Relaxed structures from a DFT study of SiMe3(NEt2) adsorbed on bare Cu2O(111)

They can include metastable forms and reference structures, such as a clean host or a free molecule. Learned potentials proposed many of the starting structures, and made any amorphous part.

A slab (C7Cu64H19NO32Si), relaxed in r2SCAN+rVV10 with the first 48 atoms held:
124
Lattice="11.9648 0 0 -5.9824 10.3618 0 0 0 30" pbc="T T F"
O 3.5 1.739 5
O 9.482 1.739 5
O 0.509 6.92 5
O 6.491 6.92 5
Cu -1.04 2.603 5.627
Cu 4.942 2.603 5.627
Cu -4.031 7.784 5.627
Cu 1.951 7.784 5.627
Cu 3.378 0.077 5.687
Cu 9.361 0.077 5.687
Cu 2.124 2.662 5.716
Cu 8.107 2.662 5.716
Cu 0.387 5.258 5.687
Cu 6.369 5.258 5.687
Cu -0.867 7.843 5.716
Cu 5.116 7.843 5.716
O 0.505 3.472 6.111
O 6.487 3.472 6.111
O -2.486 8.653 6.111
O 3.496 8.653 6.111
Cu -2.011 4.684 6.224
Cu 3.971 4.684 6.224
Cu -5.002 9.865 6.224
Cu 0.98 9.865 6.224
O -0.15 0.395 7.472
O 5.833 0.395 7.472
O -3.141 5.576 7.472
O 2.841 5.576 7.472
Cu 0.05 3.676 7.914
Cu 6.032 3.676 7.914
Cu -2.941 8.857 7.914
Cu 3.041 8.857 7.914
Cu 1.334 1.229 8.211
Cu 4.325 1.218 8.158
Cu 7.316 1.229 8.211
Cu 10.307 1.218 8.158
Cu -1.658 6.41 8.211
Cu 1.334 6.399 8.158
Cu 4.325 6.41 8.211
Cu 7.316 6.399 8.158
Cu 2.772 3.872 8.253
Cu 8.754 3.872 8.253
Cu -0.219 9.053 8.253
Cu 5.763 9.053 8.253
O 2.842 2.11 8.836
O 8.824 2.11 8.836
O -0.149 7.291 8.836
O 5.833 7.291 8.836
O 5.731 3.927 9.742
O -3.352 8.952 9.732
O 2.798 9.15 9.738
O -0.187 3.532 9.762
Cu -1.823 9.889 10.243
Cu 1.227 4.633 10.28
Cu 7.338 4.693 10.29
Cu 1.264 10.008 10.341
Cu 5.701 2.201 10.405
Cu -1.63 4.476 10.445
Cu 4.22 4.808 10.354
Cu -3.188 7.212 10.363
Cu 2.742 7.411 10.394
Cu -0.195 1.856 10.619
Cu -4.8 9.749 10.603
Cu 4.282 9.876 10.627
Cu 2.84 1.865 10.654
Cu 8.674 2.145 10.661
Cu -0.171 7.01 10.651
Cu 5.623 7.277 10.655
O 5.659 0.435 10.914
O 2.669 5.647 10.937
O -3.071 5.48 11.014
O 11.752 0.204 11.54
Cu 2.587 4.494 12.433
Cu -0.501 9.609 12.371
O 2.948 1.505 12.469
O 8.488 2.241 12.493
O -0.139 6.676 12.475
O 5.418 7.263 12.49
Cu 7.824 5.489 12.582
Cu 8.331 0.404 12.703
Cu 10.234 2.805 12.737
Cu 3.873 8.262 12.71
Cu -3.016 10.031 12.747
Cu 0.029 4.883 12.831
Cu 1.147 7.929 12.849
Cu 7.141 7.857 12.824
Cu 1.392 2.429 12.858
Cu 4.217 2.753 12.924
Cu 6.96 3.167 12.918
Cu -1.698 7.563 12.886
Cu 5.431 5.481 12.963
O 2.397 9.09 13.377
Cu 5.968 10.313 13.411
O -0.115 3.204 13.465
O -3.202 8.363 13.455
O 5.452 3.827 13.666
H 9.639 0.667 14.63
H 1.805 1.35 14.898
H 4.796 7.227 14.922
H -3.7 10.035 15.152
H -0.32 2.086 15.322
N 0.227 0.058 15.408
H -4.138 7.673 15.41
H 3.613 8.467 15.36
C 1.667 0.481 15.553
C 9.845 0.972 15.661
C 4.464 7.891 15.726
H 9.306 1.903 15.844
C -0.639 1.199 15.874
H 9.426 0.205 16.313
C 7.407 7.833 16.406
Si 5.881 8.898 16.385
H 4.114 7.25 16.542
H 3.211 1.165 16.84
H 7.116 6.856 16.806
C 2.166 0.863 16.941
H -0.449 1.377 16.936
H -3.761 8.226 17.04
H 1.625 1.708 17.365
H 2.133 0.035 17.647
C 5.443 9.379 18.145
H 4.464 9.854 18.224
H 6.172 10.027 18.63
H 5.394 8.452 18.725

A slab (C7Cu64H19NO32Si), relaxed in r2SCAN+rVV10 with the first 48 atoms held:
124
Lattice="11.9648 0 0 -5.9824 10.3618 0 0 0 30" pbc="T T F"
O 3.5 1.739 5
O 9.482 1.739 5
O 0.509 6.92 5
O 6.491 6.92 5
Cu -1.04 2.603 5.627
Cu 4.942 2.603 5.627
Cu -4.031 7.784 5.627
Cu 1.951 7.784 5.627
Cu 3.378 0.077 5.687
Cu 9.361 0.077 5.687
Cu 2.124 2.662 5.716
Cu 8.107 2.662 5.716
Cu 0.387 5.258 5.687
Cu 6.369 5.258 5.687
Cu -0.867 7.843 5.716
Cu 5.116 7.843 5.716
O 0.505 3.472 6.111
O 6.487 3.472 6.111
O -2.486 8.653 6.111
O 3.496 8.653 6.111
Cu -2.011 4.684 6.224
Cu 3.971 4.684 6.224
Cu -5.002 9.865 6.224
Cu 0.98 9.865 6.224
O -0.15 0.395 7.472
O 5.833 0.395 7.472
O -3.141 5.576 7.472
O 2.841 5.576 7.472
Cu 0.05 3.676 7.914
Cu 6.032 3.676 7.914
Cu -2.941 8.857 7.914
Cu 3.041 8.857 7.914
Cu 1.334 1.229 8.211
Cu 4.325 1.218 8.158
Cu 7.316 1.229 8.211
Cu 10.307 1.218 8.158
Cu -1.658 6.41 8.211
Cu 1.334 6.399 8.158
Cu 4.325 6.41 8.211
Cu 7.316 6.399 8.158
Cu 2.772 3.872 8.253
Cu 8.754 3.872 8.253
Cu -0.219 9.053 8.253
Cu 5.763 9.053 8.253
O 2.842 2.11 8.836
O 8.824 2.11 8.836
O -0.149 7.291 8.836
O 5.833 7.291 8.836
O -0.295 3.527 9.743
O 5.764 3.92 9.748
O -3.284 9.146 9.725
O 2.893 8.947 9.771
Cu -1.684 4.64 10.285
Cu 4.167 4.684 10.307
Cu 7.288 4.799 10.342
Cu 1.368 9.886 10.26
Cu -1.735 9.992 10.319
Cu 5.814 2.189 10.405
Cu 1.169 4.45 10.426
Cu 2.745 7.196 10.381
Cu -3.194 7.409 10.382
Cu -0.253 1.853 10.605
Cu 8.704 1.852 10.647
Cu -0.212 7.002 10.65
Cu 4.35 9.741 10.644
Cu -4.742 9.883 10.648
Cu 2.908 2.122 10.666
Cu 5.929 7.289 10.662
O 5.834 0.419 10.905
O -3.129 5.646 10.931
O 2.604 5.457 11.014
O 11.727 0.225 11.567
Cu 8.907 4.49 12.428
Cu 0.016 9.583 12.359
O 8.522 1.504 12.459
O 3.028 2.177 12.504
O -0.292 6.649 12.47
O 6.052 7.258 12.5
Cu 3.65 5.465 12.599
Cu 3.163 0.334 12.71
Cu 1.28 2.756 12.706
Cu -4.33 8.2 12.703
Cu 10.086 2.416 12.845
Cu -0.479 4.852 12.802
Cu 4.326 7.839 12.829
Cu 2.534 10.031 12.763
Cu 7.267 2.759 12.926
Cu 4.536 3.139 12.926
Cu 1.248 7.559 12.914
Cu -1.596 7.878 12.852
Cu 6.046 5.482 12.977
O -0.343 3.163 13.417
O -2.863 9.017 13.385
Cu 11.514 0.148 13.452
O 2.734 8.377 13.504
O 6.033 3.827 13.676
H 6.739 8.3 14.734
H 9.127 0.189 14.869
H 2.233 1.578 14.884
H 9.876 1.753 15.182
H 4.247 8.575 15.291
H -3.593 10.244 15.345
N 11.152 0.095 15.432
H -0.186 3.233 15.547
C 9.79 0.729 15.556
C 2.121 0.873 15.714
C 6.323 8.217 15.743
H 6.102 7.163 15.923
C 5.052 9.025 15.88
Si 0.421 1.01 16.448
H -4.863 8.522 16.441
H 2.852 1.159 16.478
C -0.05 2.807 16.544
H 8.177 1.269 16.826
C 9.128 0.741 16.927
H 4.731 9.009 16.926
H 0.781 3.333 17.023
H -0.945 3 17.137
H 2.921 10.1 17.291
H 9.714 1.265 17.681
C 0.453 0.309 18.19
H -5.107 9.668 18.255
H 11.442 0.294 18.676
H 1.097 0.967 18.781

A slab (C7Cu64H19NO32Si), relaxed in r2SCAN+rVV10 with the first 48 atoms held:
124
Lattice="11.9648 0 0 -5.9824 10.3618 0 0 0 30" pbc="T T F"
O 3.5 1.739 5
O 9.482 1.739 5
O 0.509 6.92 5
O 6.491 6.92 5
Cu -1.04 2.603 5.627
Cu 4.942 2.603 5.627
Cu -4.031 7.784 5.627
Cu 1.951 7.784 5.627
Cu 3.378 0.077 5.687
Cu 9.361 0.077 5.687
Cu 2.124 2.662 5.716
Cu 8.107 2.662 5.716
Cu 0.387 5.258 5.687
Cu 6.369 5.258 5.687
Cu -0.867 7.843 5.716
Cu 5.116 7.843 5.716
O 0.505 3.472 6.111
O 6.487 3.472 6.111
O -2.486 8.653 6.111
O 3.496 8.653 6.111
Cu -2.011 4.684 6.224
Cu 3.971 4.684 6.224
Cu -5.002 9.865 6.224
Cu 0.98 9.865 6.224
O -0.15 0.395 7.472
O 5.833 0.395 7.472
O -3.141 5.576 7.472
O 2.841 5.576 7.472
Cu 0.05 3.676 7.914
Cu 6.032 3.676 7.914
Cu -2.941 8.857 7.914
Cu 3.041 8.857 7.914
Cu 1.334 1.229 8.211
Cu 4.325 1.218 8.158
Cu 7.316 1.229 8.211
Cu 10.307 1.218 8.158
Cu -1.658 6.41 8.211
Cu 1.334 6.399 8.158
Cu 4.325 6.41 8.211
Cu 7.316 6.399 8.158
Cu 2.772 3.872 8.253
Cu 8.754 3.872 8.253
Cu -0.219 9.053 8.253
Cu 5.763 9.053 8.253
O 2.842 2.11 8.836
O 8.824 2.11 8.836
O -0.149 7.291 8.836
O 5.833 7.291 8.836
O -0.286 3.536 9.744
O 5.776 3.91 9.749
O -3.284 9.15 9.73
O 2.874 8.955 9.767
Cu -1.674 4.653 10.278
Cu 4.18 4.69 10.292
Cu 7.297 4.796 10.342
Cu 1.351 9.891 10.27
Cu -1.735 9.985 10.34
Cu 5.823 2.182 10.413
Cu 1.179 4.464 10.425
Cu 2.747 7.205 10.38
Cu -3.191 7.415 10.393
Cu -0.257 1.86 10.61
Cu 4.34 9.735 10.631
Cu -4.755 9.882 10.637
Cu 8.735 1.834 10.651
Cu 2.928 2.127 10.664
Cu -0.232 7.023 10.65
Cu 5.949 7.264 10.655
O 5.825 0.418 10.938
O -3.125 5.65 10.936
O 2.621 5.466 11.012
O 11.71 0.22 11.559
Cu 8.931 4.457 12.405
Cu 0.071 9.626 12.417
O 8.587 1.471 12.469
O 3.048 2.205 12.5
O -0.328 6.71 12.474
O 6.074 7.206 12.487
Cu 1.308 2.836 12.647
Cu 3.672 5.402 12.595
Cu -4.357 8.212 12.735
Cu 3.131 0.376 12.761
Cu 10.144 2.41 12.833
Cu -0.476 4.906 12.796
Cu 4.332 7.794 12.77
Cu 2.606 10.022 12.833
Cu 7.315 2.713 12.93
Cu 4.577 3.114 12.944
Cu 1.236 7.571 12.909
Cu -1.623 7.948 12.856
Cu 6.076 5.432 12.971
O -0.31 3.219 13.387
O -2.908 9.06 13.422
Cu 5.63 10.273 13.431
O 2.755 8.334 13.485
O 6.084 3.782 13.685
H 1.204 1.79 14.682
H 6.468 8.002 14.795
H 9.167 1.866 15.089
H 4.742 8.076 15.133
H -4.094 9.753 15.213
N 5.78 9.891 15.405
H -1.238 2.593 15.489
C 5.723 8.386 15.501
H 2.674 9.222 15.526
C 1.446 1.436 15.688
C -4.803 10.316 15.826
H 2.506 1.628 15.863
C 9.927 1.958 15.871
H 0.872 2.043 16.39
Si 10.47 0.284 16.471
C 3 9.53 16.523
H 9.451 2.473 16.712
H 5.908 6.658 16.716
C 5.985 7.739 16.854
H -4.647 10.018 16.867
H 2.183 10.095 16.982
H 3.149 8.627 17.117
H 6.985 7.946 17.233
H 5.257 8.023 17.612
C 11.144 0.5 18.21
H -0.062 1.281 18.279
H 5.573 9.953 18.647
H 10.305 0.813 18.839

A slab (C7Cu64H19NO32Si), relaxed in r2SCAN+rVV10 with the first 48 atoms held:
124
Lattice="11.9648 0 0 -5.9824 10.3618 0 0 0 30" pbc="T T F"
O 3.5 1.739 5
O 9.482 1.739 5
O 0.509 6.92 5
O 6.491 6.92 5
Cu -1.04 2.603 5.627
Cu 4.942 2.603 5.627
Cu -4.031 7.784 5.627
Cu 1.951 7.784 5.627
Cu 3.378 0.077 5.687
Cu 9.361 0.077 5.687
Cu 2.124 2.662 5.716
Cu 8.107 2.662 5.716
Cu 0.387 5.258 5.687
Cu 6.369 5.258 5.687
Cu -0.867 7.843 5.716
Cu 5.116 7.843 5.716
O 0.505 3.472 6.111
O 6.487 3.472 6.111
O -2.486 8.653 6.111
O 3.496 8.653 6.111
Cu -2.011 4.684 6.224
Cu 3.971 4.684 6.224
Cu -5.002 9.865 6.224
Cu 0.98 9.865 6.224
O -0.15 0.395 7.472
O 5.833 0.395 7.472
O -3.141 5.576 7.472
O 2.841 5.576 7.472
Cu 0.05 3.676 7.914
Cu 6.032 3.676 7.914
Cu -2.941 8.857 7.914
Cu 3.041 8.857 7.914
Cu 1.334 1.229 8.211
Cu 4.325 1.218 8.158
Cu 7.316 1.229 8.211
Cu 10.307 1.218 8.158
Cu -1.658 6.41 8.211
Cu 1.334 6.399 8.158
Cu 4.325 6.41 8.211
Cu 7.316 6.399 8.158
Cu 2.772 3.872 8.253
Cu 8.754 3.872 8.253
Cu -0.219 9.053 8.253
Cu 5.763 9.053 8.253
O 2.842 2.11 8.836
O 8.824 2.11 8.836
O -0.149 7.291 8.836
O 5.833 7.291 8.836
O 5.689 3.965 9.729
O 2.696 8.718 9.745
O -3.201 9.111 9.746
O -0.114 3.757 9.764
Cu -1.624 4.713 10.262
Cu 7.242 4.815 10.314
Cu 1.305 9.825 10.284
Cu -4.802 9.869 10.303
Cu -0.254 2.006 10.372
Cu 5.786 2.227 10.389
Cu -3.148 7.382 10.406
Cu 4.164 9.627 10.44
Cu -1.676 9.979 10.355
Cu 8.741 1.804 10.646
Cu 1.349 4.565 10.605
Cu 4.219 4.696 10.647
Cu 2.73 7.05 10.617
Cu -0.237 7.054 10.649
Cu 2.97 2.114 10.666
Cu 5.902 7.313 10.664
O 5.848 0.466 10.949
O -3.136 5.611 10.902
O 11.583 0.272 11.022
O 2.728 5.408 11.546
Cu 8.987 4.419 12.36
O 8.66 1.449 12.466
O 3.104 2.092 12.512
O -0.407 6.72 12.458
O 6.031 7.378 12.496
Cu -0.007 9.678 12.451
Cu 0.685 0.288 12.593
Cu 4.682 3.025 12.734
Cu -0.397 4.879 12.735
Cu 6.223 5.53 12.692
Cu 4.279 8.001 12.688
Cu 1.365 2.663 12.797
Cu 10.206 2.371 12.852
Cu 7.388 2.704 12.871
Cu 1.153 7.601 12.926
Cu -1.683 7.964 12.912
Cu -4.421 8.329 12.916
Cu 2.519 10.022 12.867
Cu 3.075 0.316 12.987
O -0.258 3.189 13.397
O 6.141 3.866 13.408
Cu 2.313 5.165 13.396
O 2.682 8.348 13.512
O -2.927 9.017 13.669
H 4.559 6.141 14.232
H 4.069 3.77 14.921
H -0.999 5.687 14.866
H 2.58 2.895 15.218
C 4.583 6.265 15.321
H 0.041 7.046 15.318
N 2.407 4.98 15.41
H 0.056 2.754 15.465
H 5.005 7.251 15.528
C 3.202 3.714 15.588
H 2.618 7.063 15.584
H 5.259 5.507 15.717
C -0.409 6.116 15.681
C 3.185 6.18 15.886
Si 0.843 4.926 16.376
C 0.192 3.187 16.457
H -1.106 6.383 16.482
H 4.313 2.502 16.942
H -0.793 3.23 16.931
C 3.694 3.4 16.994
H 3.241 6.17 16.978
H 0.817 2.529 17.063
H 4.312 4.2 17.404
H 2.881 3.201 17.691
C 1.147 5.522 18.131
H 1.299 6.602 18.18
H 1.978 5.038 18.645
H 0.239 5.3 18.699

A slab (C7Cu64H19NO32Si), relaxed in r2SCAN+rVV10 with the first 48 atoms held:
124
Lattice="11.9648 0 0 -5.9824 10.3618 0 0 0 30" pbc="T T F"
O 3.5 1.739 5
O 9.482 1.739 5
O 0.509 6.92 5
O 6.491 6.92 5
Cu -1.04 2.603 5.627
Cu 4.942 2.603 5.627
Cu -4.031 7.784 5.627
Cu 1.951 7.784 5.627
Cu 3.378 0.077 5.687
Cu 9.361 0.077 5.687
Cu 2.124 2.662 5.716
Cu 8.107 2.662 5.716
Cu 0.387 5.258 5.687
Cu 6.369 5.258 5.687
Cu -0.867 7.843 5.716
Cu 5.116 7.843 5.716
O 0.505 3.472 6.111
O 6.487 3.472 6.111
O -2.486 8.653 6.111
O 3.496 8.653 6.111
Cu -2.011 4.684 6.224
Cu 3.971 4.684 6.224
Cu -5.002 9.865 6.224
Cu 0.98 9.865 6.224
O -0.15 0.395 7.472
O 5.833 0.395 7.472
O -3.141 5.576 7.472
O 2.841 5.576 7.472
Cu 0.05 3.676 7.914
Cu 6.032 3.676 7.914
Cu -2.941 8.857 7.914
Cu 3.041 8.857 7.914
Cu 1.334 1.229 8.211
Cu 4.325 1.218 8.158
Cu 7.316 1.229 8.211
Cu 10.307 1.218 8.158
Cu -1.658 6.41 8.211
Cu 1.334 6.399 8.158
Cu 4.325 6.41 8.211
Cu 7.316 6.399 8.158
Cu 2.772 3.872 8.253
Cu 8.754 3.872 8.253
Cu -0.219 9.053 8.253
Cu 5.763 9.053 8.253
O 2.842 2.11 8.836
O 8.824 2.11 8.836
O -0.149 7.291 8.836
O 5.833 7.291 8.836
O -0.256 3.76 9.738
O 5.736 3.806 9.739
O -3.244 8.968 9.741
O 2.737 8.959 9.738
Cu -1.748 4.695 10.308
Cu 1.271 4.683 10.266
Cu 1.258 9.927 10.299
Cu -0.248 2.037 10.422
Cu 5.747 2.084 10.431
Cu 4.255 4.678 10.445
Cu 7.232 4.686 10.41
Cu -3.196 7.244 10.438
Cu 2.748 7.241 10.447
Cu -4.741 9.835 10.42
Cu 4.246 9.778 10.445
Cu -1.752 9.877 10.359
Cu 2.78 1.927 10.667
Cu 8.726 1.851 10.666
Cu -0.208 6.941 10.662
Cu 5.788 7.175 10.657
O 11.699 0.324 11.12
O 5.722 0.354 11.07
O 2.734 5.511 11.101
O 8.745 5.52 11.102
Cu -0.045 9.287 12.301
O -0.258 6.335 12.45
O 8.59 1.439 12.483
O 2.783 1.665 12.507
Cu 9.045 4.225 12.455
Cu 2.266 4.32 12.498
O 5.798 7.083 12.488
Cu 5.798 5.244 12.699
Cu 7.183 2.592 12.799
Cu 4.267 2.73 12.796
Cu -1.624 7.513 12.845
Cu -4.544 7.897 12.773
Cu 4.154 7.867 12.777
Cu -3.142 10.215 12.822
Cu 1.191 7.366 12.949
Cu 2.469 10 12.872
Cu 6.086 10.073 12.866
Cu -0.301 4.567 13.002
Cu 10.145 2.208 13.081
Cu 1.167 2.29 13.098
O 5.768 3.561 13.349
O -2.982 8.527 13.439
O 2.576 8.332 13.548
O -0.351 2.939 13.814
H 8.319 6.056 14.521
H 5.849 9.557 14.484
H 4.769 6.047 14.799
H 7.115 5.02 15.3
H -4.564 9.675 15.39
C 7.952 5.696 15.491
H 4.149 8.346 15.531
C 6.344 9.46 15.545
C 4.482 6.268 15.832
H -2.598 8.593 15.771
H -0.125 1.166 15.905
H 3.41 6.081 15.929
H 8.758 5.115 15.951
N 6.173 8.119 15.979
C 4.774 7.719 16.178
H 10.589 0.045 16.449
C 11.666 0.193 16.37
H 5.005 5.561 16.477
Si 7.512 7.155 16.587
C -2.949 8.248 16.745
H -2.143 7.666 17.202
H 4.454 7.92 17.211
H 0.123 0.198 17.378
H -3.131 9.115 17.385
H 6.178 5.879 18.303
C 7.053 6.529 18.292
H 7.887 5.959 18.711
H 6.854 7.367 18.965
